Relaxed surfaces of CuZn3Ni4 (I4/mmm)

Miller indices refer to the conventional cell with roughly a = 5.3 Å, c = 6.4 Å. A slab's termination, or an adsorbate's site, needn't be the most stable one. Unless it was free, the lattice is the bulk crystal's, which may come from another functional.

A (101) slab (3 Cu, 12 Ni and 9 Zn atoms), relaxed in r2SCAN with the first 8 atoms held:
24
Lattice="4.9351 0 0 2.003 4.5103 0 0 0 24.3594" pbc="T T F"
Cu 2.932 1.906 11.158
Ni 5.4 1.906 11.158
Ni 3.934 4.161 11.158
Zn 6.401 4.161 11.158
Zn 0.929 0.604 13.202
Ni 3.397 0.604 13.202
Ni 1.931 2.859 13.202
Zn 4.398 2.859 13.202
Zn 3.49 2.269 6.958
Cu 0.026 0.017 7.067
Ni 2.498 0.014 7.171
Ni 1.027 2.277 7.171
Zn 1.445 0.939 9.144
Ni 3.918 0.959 9.083
Ni 2.467 3.191 9.083
Zn 4.919 3.198 9.142
Zn 2.422 1.575 15.208
Cu 5.881 3.823 15.218
Ni 4.875 1.561 15.281
Ni 3.406 3.822 15.281
Ni 2.83 0.254 17.177
Ni 1.381 2.484 17.177
Zn 0.356 0.231 17.382
Zn 3.857 2.507 17.407

A (110) slab (3 Cu, 12 Ni and 9 Zn atoms), relaxed in r2SCAN with the first 8 atoms held:
24
Lattice="4.9351 0 0 -0.929 4.8468 0 0 0 23.6498" pbc="T T F"
Ni 1.002 1.212 10.874
Zn 3.469 1.212 10.874
Zn 0.537 3.635 10.874
Ni 3.005 3.635 10.874
Cu 0 0 12.776
Ni 2.468 0 12.776
Ni -0.464 2.423 12.776
Zn 2.003 2.423 12.776
Zn 3.406 1.264 7.005
Zn 0.6 3.583 7.005
Ni 0.94 1.137 7.196
Ni 3.066 3.71 7.196
Ni 2.468 0 8.941
Ni -0.464 2.423 8.941
Zn 0 0 9.04
Cu 2.003 2.423 8.968
Zn 3.468 1.213 14.64
Zn 0.538 3.634 14.64
Ni 0.993 1.202 14.713
Ni 3.013 3.645 14.713
Ni 2.468 0 16.452
Ni -0.464 2.423 16.452
Cu 2.003 2.423 16.563
Zn 0 0 16.689

A (312) slab (7 Cu, 28 Ni and 21 Zn atoms), relaxed in r2SCAN with the first 24 atoms held:
56
Lattice="4.9351 0 0 -1.858 12.3226 0 0 0 23.8652" pbc="T T F"
Zn 1.466 2.57 10.062
Ni 3.934 2.57 10.062
Zn 0.537 8.731 10.062
Ni 3.005 8.731 10.062
Cu 0 4.697 10.81
Ni 2.468 4.697 10.81
Zn -0.929 10.858 10.81
Ni 1.539 10.858 10.81
Ni 1.931 0.663 11.559
Zn 4.398 0.663 11.559
Ni 1.002 6.824 11.559
Zn 3.469 6.824 11.559
Ni 0.464 2.791 12.307
Zn 2.932 2.791 12.307
Ni -0.464 8.952 12.307
Cu 2.003 8.952 12.307
Zn 1.466 4.918 13.055
Ni 3.934 4.918 13.055
Zn 0.537 11.079 13.055
Ni 3.005 11.079 13.055
Cu 0.929 0.884 13.803
Ni 3.397 0.884 13.803
Zn 0 7.045 13.803
Ni 2.468 7.045 13.803
Zn 0.451 6.417 7.112
Zn 1.481 0.213 7.153
Ni 3.924 0.324 7.293
Ni 2.905 6.469 7.282
Zn 0.064 2.421 7.708
Cu -0.875 8.528 7.823
Ni 2.516 2.322 7.913
Ni 1.577 8.48 7.908
Zn 2.651 10.594 8.418
Ni 1.089 4.474 8.532
Zn 3.55 4.452 8.458
Ni 0.189 10.62 8.551
Ni 0.433 0.433 9.325
Ni -0.509 6.588 9.323
Cu 2.9 0.419 9.384
Zn 1.949 6.579 9.393
Ni 1.962 3.001 14.54
Zn 4.439 3.022 14.46
Ni 1.074 9.181 14.528
Zn 3.535 9.2 14.478
Ni 0.283 5.148 15.338
Ni -0.541 11.329 15.322
Cu 2.754 5.166 15.385
Zn 1.936 11.332 15.471
Ni -1.066 7.264 15.948
Ni -0.09 1.171 15.962
Zn 2.355 1.071 16.126
Zn 1.394 7.17 16.15
Ni 3.485 3.183 16.565
Ni 2.527 9.254 16.575
Cu 0.069 9.344 16.653
Zn 1.012 3.302 16.751

A (100) slab (4 Cu, 16 Ni and 12 Zn atoms), relaxed in r2SCAN:
32
Lattice="5.3795 0 0 0 6.2881 0 0 0 24.8991" pbc="T T F"
Ni 1.322 1.576 7.362
Ni 4.057 1.576 7.362
Zn 0 3.378 8.308
Zn 2.69 3.288 8.378
Cu 0 6.127 8.42
Zn 2.69 6.119 8.355
Ni 1.336 1.576 9.688
Ni 4.043 1.576 9.688
Ni 1.359 4.699 9.835
Ni 4.02 4.699 9.835
Zn 0 0.044 11.099
Zn 2.69 0.072 11.097
Zn 0 3.086 11.101
Cu 2.69 3.071 11.109
Ni 1.355 4.709 12.405
Ni 4.024 4.709 12.405
Ni 1.334 1.565 12.494
Ni 4.045 1.565 12.494
Zn 0 3.216 13.803
Zn 2.69 3.188 13.8
Cu 0 6.215 13.79
Zn 2.69 6.23 13.798
Ni 1.33 1.555 15.064
Ni 4.049 1.555 15.064
Ni 1.353 4.72 15.211
Ni 4.026 4.72 15.211
Zn 0 0.143 16.521
Zn 0 2.975 16.544
Cu 2.69 2.983 16.479
Zn 2.69 0.234 16.591
Ni 1.367 4.72 17.538
Ni 4.012 4.72 17.538
